Relaxed structures: P21/c La2Si2O7(011) on Fm-3m LiBr(100)

1 cell of La2Si2O7(011) on 6 of LiBr(100), with [100] along [001]; the film is strained by +3.5% and +0.3% in the plane and −1.7% along its normal. The learned potential PET-MAD placed the film on the substrate, for up to three pairs of terminations. DFT then relaxed up to 6 Å on each side of the interface, with the rest of the substrate held and the rest of the film rigid, and the same atoms of each slab alone.

The interface (42 Br, 24 La, 42 Li, 84 O and 24 Si atoms), relaxed in r2SCAN+rVV10:
216
Lattice="3.8478 3.8478 0 -11.5434 11.5434 0 0 0 53.76" pbc="T T F"
Br -1.922 5.768 7.13
Br 1.925 5.768 7.13
Br -5.77 9.615 7.13
Br -1.922 9.615 7.13
Br -9.618 13.463 7.13
Br -5.77 13.463 7.13
Li 0.002 0.001 7.365
Li -3.846 3.849 7.365
Li 0.002 3.849 7.365
Li -7.694 7.697 7.365
Li -3.846 7.697 7.365
Li -7.694 11.545 7.365
Li -1.912 1.931 9.843
Li -5.76 5.779 9.843
Li -1.912 5.779 9.843
Li -9.608 9.627 9.843
Li -5.76 9.627 9.843
Li -9.608 13.474 9.843
Br 0.002 3.845 9.927
Br -3.846 7.692 9.927
Br 0.002 7.692 9.927
Br -7.694 11.54 9.927
Br -3.846 11.54 9.927
Br -7.694 15.388 9.927
Li 0 0 12.61
Br -1.924 1.924 12.61
Br 1.924 1.924 12.61
Li -3.848 3.848 12.61
Li 0 3.848 12.61
Br -5.772 5.772 12.61
Br -1.924 5.772 12.61
Li -7.696 7.696 12.61
Li -3.848 7.696 12.61
Br -9.62 9.62 12.61
Br -5.772 9.62 12.61
Li -7.696 11.543 12.61
Br 0 0 15.331
Li -1.924 1.924 15.331
Li 1.924 1.924 15.331
Br -3.848 3.848 15.331
Br 0 3.848 15.331
Li -5.772 5.772 15.331
Li -1.924 5.772 15.331
Br -7.696 7.696 15.331
Br -3.848 7.696 15.331
Li -9.619 9.62 15.331
Li -5.772 9.62 15.331
Br -7.696 11.543 15.331
Li 0 0 18.052
Br -1.924 1.924 18.052
Br 1.924 1.924 18.052
Li -3.848 3.848 18.052
Li 0 3.848 18.052
Br -5.772 5.772 18.052
Br -1.924 5.772 18.052
Li -7.696 7.696 18.052
Li -3.848 7.696 18.052
Br -9.619 9.62 18.052
Br -5.772 9.62 18.052
Li -7.696 11.543 18.052
Li -1.96 1.986 20.641
Li -1.884 9.525 20.636
Br -0.024 3.903 20.749
Br -3.869 7.657 20.741
Li -9.643 9.682 20.723
Br -7.627 11.506 20.732
Br -3.834 11.504 20.722
Li -9.421 13.418 20.682
Br 0.062 0.131 20.772
Br -0.016 7.684 20.782
Li -5.756 9.569 20.753
Li -2.019 5.826 20.9
Br 2.172 2.17 23.249
Li -0.084 4.09 23.203
Li -3.903 11.43 23.194
Br -5.628 9.379 23.517
Br -9.494 9.524 23.53
Br -2.083 9.496 23.533
Br -2.049 2.115 23.63
Br -2.001 5.735 23.744
Li 0.172 0.879 23.781
Li -4.105 7.247 24.27
Li -0.293 7.724 24.429
Li -7.439 10.581 24.5
O 0.293 0.719 25.753
La -7.603 13.739 25.824
O -4.315 7.459 26.148
O -7.494 11.417 26.111
O 1.704 2.973 26.164
O -0.841 7.916 26.246
La -2.607 9.292 26.474
La 1.662 5.262 26.727
Si 0.971 1.718 26.871
O -6.853 7.776 26.929
O -9.481 9.884 27.124
Si -5.323 8.2 27.185
O -4.893 9.741 27.157
Si -8.436 11.089 27.394
O -0.652 5.575 27.505
Si -0.425 7.163 27.624
O -9.285 12.504 27.587
O -0.211 2.146 27.853
O -2.691 3.498 27.881
La -5.073 11.704 28.381
O -4.944 7.646 28.707
O -7.505 10.873 28.692
O 1.425 4.395 28.795
O -1.297 7.869 28.857
La -0.964 3.935 29.397
O -7.997 14.873 29.886
O -7.217 8.152 30.057
Si -5.593 8.257 30.079
O -5.895 13.15 30.106
Si 2.244 4.29 30.164
O -5.215 9.829 30.319
Si -0.98 7.567 30.464
O -1.147 1.859 30.826
O -1.109 5.968 30.818
Si -7.078 13.955 30.844
O -3.3 4.104 30.9
La -7.716 10.502 31.029
O 1.115 3.677 31.176
O -5.173 7.362 31.35
O -2.097 8.267 31.413
O -7.965 12.909 31.7
O -10.111 11.025 31.932
La -3.517 10.242 32.119
La -3.322 6.221 32.247
La 0.803 5.856 32.577
La 0.996 1.831 32.703
O -7.798 8.738 32.892
O -6.094 10.702 33.117
O -0.426 3.799 33.407
O 2.653 4.709 33.473
O -3.635 8.399 33.648
La -6.348 13.108 33.797
O -3.067 4.123 33.922
O -1.399 6.125 33.985
O -5.244 6.35 33.996
Si -6.976 9.649 34.006
Si -1.535 4.521 34.334
O -8.846 13.773 34.462
Si 3.058 3.797 34.74
Si -4.736 7.752 34.659
O -8.166 10.362 34.837
O -6.006 8.736 34.94
O -10.716 11.642 34.861
La -1.491 8.179 35.425
O -1.245 4.232 35.903
O -3.864 7.503 35.995
O -6.633 12.591 35.988
O 2.288 4.309 36.076
La -9.007 11.914 36.554
O -4.489 11.361 37.045
O -3.63 4.609 37.124
O -2.33 9.737 37.133
Si -2.01 4.75 37.24
Si -5.761 12.342 37.324
O -1.645 6.315 37.515
Si 2.581 4.026 37.646
O -9.101 9.897 37.985
Si -3.52 10.441 37.973
O -9.092 13.964 37.997
O 0.265 0.58 38.058
La -4.151 6.977 38.187
O -6.863 11.695 38.335
O -1.608 3.838 38.508
O 1.468 4.743 38.571
O -4.399 9.385 38.858
O -6.545 7.5 39.09
La 0.048 6.717 39.277
La 0.244 2.696 39.406
La -7.175 13.874 39.735
La -6.982 9.85 39.861
O -4.232 5.213 40.05
O -2.529 7.177 40.275
O -8.404 11.818 40.565
O -5.325 12.727 40.631
O -0.07 4.874 40.806
La -2.782 9.584 40.955
O 0.498 0.599 41.08
O 2.167 2.6 41.143
O -1.679 2.825 41.154
Si -3.411 6.125 41.164
Si -9.515 12.542 41.498
O -5.262 10.252 41.644
Si -1.192 4.234 41.796
O -4.587 6.917 41.919
O -7.125 8.094 41.928
Si -4.903 11.831 41.903
O -2.465 5.211 42.09
La 2.111 4.551 42.667
O -9.201 12.303 43.066
O -0.396 4.035 43.181
O -2.993 9.177 43.282
O -5.577 12.407 43.266
La -5.42 8.448 43.628
O -0.896 7.717 44.059
O -0.027 1.145 44.266
O 1.264 6.113 44.315
Si -9.957 12.877 44.409
Si -1.981 8.88 44.497
O 1.717 2.946 44.572
Si -5.135 11.993 44.808
O -4.956 6.349 44.937
O -5.429 10.402 44.931
O -7.468 8.672 45.015
Si 0.023 6.809 45.07
La -0.605 3.301 45.233
O -9.31 12.062 45.64
O -0.963 5.733 45.8
O -2.794 8.3 45.781
O -6.111 12.633 45.925
La -7.603 10.83 46.04
O -3.108 3.938 46.174
La -3.179 6.206 46.374

The strained slab of P21/c La2Si2O7(011) alone (24 La, 84 O and 24 Si atoms), relaxed in r2SCAN+rVV10:
132
Lattice="3.8478 3.8478 0 -11.5434 11.5434 0 0 0 34.56" pbc="T T F"
La -7.202 14.026 6.943
O 0.408 0.924 7.057
O -4.293 7.584 7.331
La -2.737 9.386 7.295
O 2.108 2.962 7.441
O -7.575 11.899 7.461
O -1.023 8.132 7.616
La 1.779 5.375 8.053
Si 1.135 1.874 8.178
O -6.772 7.724 8.248
O -4.938 9.822 8.337
O -9.243 10.002 8.33
Si -5.254 8.24 8.458
O -0.523 5.72 8.695
Si -8.383 11.334 8.754
Si -0.399 7.332 8.872
O -0.094 2.553 8.962
O -2.64 3.682 9.039
O -9.476 12.5 9.167
La -4.948 11.772 9.671
O -4.801 7.805 9.991
O -7.381 11.058 9.984
O 1.569 4.61 10.095
O -1.186 7.899 10.203
La -0.923 4.112 10.639
O -7.887 15.012 11.189
O -7.09 8.282 11.34
Si -5.464 8.384 11.362
O -5.772 13.301 11.362
Si 2.372 4.438 11.478
O -5.1 9.964 11.612
Si -0.852 7.672 11.779
O -1.018 2.019 12.106
Si -6.951 14.087 12.129
O -3.171 4.234 12.191
O -0.969 6.073 12.161
La -7.587 10.631 12.32
O 1.244 3.806 12.467
O -5.044 7.492 12.64
O -1.969 8.397 12.704
O -7.836 13.039 12.991
O -9.982 11.154 13.223
La -3.388 10.371 13.41
La -3.193 6.351 13.538
La 0.932 5.985 13.867
La 1.125 1.961 13.993
O -7.669 8.868 14.182
O -5.965 10.832 14.408
O -0.298 3.929 14.698
O 2.781 4.838 14.763
O -3.506 8.528 14.938
La -6.219 13.238 15.087
O -2.938 4.253 15.212
O -1.27 6.255 15.275
O -5.115 6.48 15.287
Si -6.847 9.779 15.296
Si -1.406 4.651 15.624
O -8.717 13.903 15.752
Si -4.607 7.881 15.949
Si 3.187 3.926 16.03
O -8.037 10.491 16.127
O -5.877 8.866 16.23
O -10.587 11.771 16.151
La -1.363 8.309 16.715
O -1.116 4.362 17.194
O -3.735 7.633 17.286
O -6.505 12.721 17.279
O 2.417 4.439 17.367
La -8.878 12.044 17.844
O -4.36 11.491 18.335
O -3.501 4.738 18.415
O -2.201 9.867 18.424
Si -1.882 4.879 18.531
Si -5.633 12.472 18.615
O -1.516 6.445 18.806
Si 2.71 4.156 18.937
O 0.394 0.71 19.349
O -8.972 10.027 19.276
Si -3.391 10.57 19.263
O -8.963 14.094 19.287
La -4.022 7.107 19.478
O -6.734 11.825 19.625
O -1.479 3.967 19.799
O 1.597 4.872 19.862
O -4.27 9.514 20.149
O -6.416 7.63 20.381
La 0.177 6.847 20.568
La 0.372 2.826 20.696
La -7.046 14.004 21.025
La -6.853 9.98 21.152
O -4.103 5.343 21.341
O -2.4 7.307 21.566
O -8.275 11.947 21.856
O -5.197 12.857 21.922
O 0.059 5.004 22.096
La -2.653 9.713 22.245
O 0.627 0.728 22.37
O 2.296 2.73 22.434
O -1.55 2.955 22.445
Si -3.282 6.255 22.455
Si -9.386 12.671 22.789
O -5.133 10.382 22.935
Si -1.063 4.364 23.087
O -4.458 7.046 23.209
O -6.996 8.223 23.219
Si -4.774 11.961 23.194
O -2.336 5.341 23.38
La 2.24 4.681 23.958
O -9.072 12.432 24.357
O -0.267 4.165 24.471
O -2.864 9.306 24.573
O -5.448 12.537 24.556
La -5.291 8.578 24.919
O -0.768 7.847 25.35
O 0.101 1.274 25.557
O 1.393 6.243 25.606
Si -9.828 13.007 25.7
Si -1.852 9.01 25.787
O 1.846 3.076 25.862
Si -5.006 12.123 26.099
O -4.827 6.479 26.228
O -5.3 10.532 26.221
O -7.339 8.802 26.306
Si 0.152 6.939 26.361
La -0.476 3.431 26.524
O -9.181 12.192 26.931
O -0.835 5.862 27.09
O -2.666 8.43 27.072
O -5.982 12.763 27.215
La -7.474 10.96 27.331
O -2.979 4.067 27.465
La -3.05 6.336 27.665
